Relaxed crystal structures

TaI5 (Pnma), relaxed in rev-vdW-DF2:
{"group": "Pnma", "cell": {"a": 13.982, "b": 20.065, "c": 6.551}, "sites": [["Ta", "8d", 0.1257, 0.1396, -0.0014], ["I", "4c", 0.047, 0.25, 0.235], ["I", "4c", 0.2045, 0.25, 0.7625], ["I", "8d", 0.0408, 0.0553, 0.2529], ["I", "8d", 0.21, 0.0553, 0.7429], ["I", "8d", 0.284, 0.1508, 0.2385], ["I", "8d", 0.9673, 0.1512, 0.7588]]}

TaI2F7 (C2/c), relaxed in rev-vdW-DF2:
{"group": "C2/c", "cell": {"a": 7.118, "b": 8.382, "c": 14.682, "beta": 106.72}, "sites": [["Ta", "4a", 0, 0, 0], ["I", "8f", 0.6953, 0.0513, 0.1832], ["F", "4e", 0, 0.6636, 0.25], ["F", "8f", 0.9049, -0.0548, 0.1109], ["F", "8f", 0.7588, 0.1028, 0.9412], ["F", "8f", 0.1054, 0.1935, 1.0601]]}

TaI2ClF6 (C2/c), relaxed in rev-vdW-DF2:
{"group": "C2/c", "cell": {"a": 7.539, "b": 8.974, "c": 14.364, "beta": 111.77}, "sites": [["Ta", "4a", 0, 0, 0], ["I", "8f", 0.6601, 0.0367, 0.1583], ["Cl", "4e", 0, 0.6792, 0.25], ["F", "8f", 0.8289, 0.9215, 0.0636], ["F", "8f", 0.7895, 0.0951, 0.9], ["F", "8f", 0.0439, 0.1733, 0.0815]]}

TaI2OF5 (Cm), relaxed in rev-vdW-DF2:
{"group": "Cm", "cell": {"a": 8.52, "b": 10.786, "c": 5.282, "beta": 125.18}, "sites": [["Ta", "2a", 0, 0, 0], ["O", "2a", 0.7172, 0, 0.8693], ["I", "4b", 0.5669, 0.1662, 0.7795], ["F", "4b", 0.9115, 0.1292, 0.6822], ["F", "4b", 1.0585, 0.1253, 0.2887], ["F", "2a", 0.2413, 0, 0.0678]]}

Ta3SeI7 (P63mc), relaxed in rev-vdW-DF2:
{"group": "P6_3mc", "cell": {"a": 7.568, "c": 13.622}, "sites": [["Ta", "6c", 0.1299, 0.8701, 0.25], ["Se", "2a", 0, 0, 0.3892], ["I", "6c", 0.503, 0.497, 0.3637], ["I", "6c", 0.8307, 0.1693, 0.1132], ["I", "2b", "1/3", "2/3", 0.1443]]}

TaI2ClF6 (C2/c), relaxed in r2SCAN:
{"group": "C2/c", "cell": {"a": 7.591, "b": 9.184, "c": 14.444, "beta": 110.65}, "sites": [["Ta", "4a", 0, 0, 0], ["I", "8f", 0.6687, 0.0393, 0.1635], ["Cl", "4e", 0, 0.6759, 0.25], ["F", "8f", 0.8469, 0.9298, 0.0749], ["F", "8f", 0.7863, 0.0911, 0.9082], ["F", "8f", 0.0561, 0.1714, 0.0772]]}

TaI2ClF6 (Cc), relaxed in rev-vdW-DF2:
{"group": "Cc", "cell": {"a": 8.299, "b": 8.846, "c": 13.597, "beta": 106.68}, "sites": [["Ta", "4a", 0, -0.0086, 0], ["I", "4a", 0.4978, 0.2037, 0.2467], ["I", "4a", 0.6237, 0.0195, 0.1306], ["Cl", "4a", 0.3949, 0.0374, 0.3494], ["F", "4a", 0.0985, 0.9049, 0.1369], ["F", "4a", 0.8897, 0.0772, 0.8683], ["F", "4a", 0.7856, 0.9077, 0.0085], ["F", "4a", 0.2114, 0.0705, 0.9982], ["F", "4a", -0.0463, 0.1703, 0.0651], ["F", "4a", 1.0378, 0.8081, 0.9374]]}

TaI2ClF6 (P21212), relaxed in rev-vdW-DF2:
{"group": "P2_12_12", "cell": {"a": 10.381, "b": 7.693, "c": 6.259}, "sites": [["Ta", "2a", 0, 0, 0.0147], ["Cl", "2b", 0, 0.5, 0.3828], ["I", "4c", 0.3056, 0.9417, 0.4056], ["F", "4c", 0.1052, 0.8839, 0.2429], ["F", "4c", 0.0937, 0.8778, 0.807], ["F", "4c", 0.1193, 0.1845, 0.0524]]}
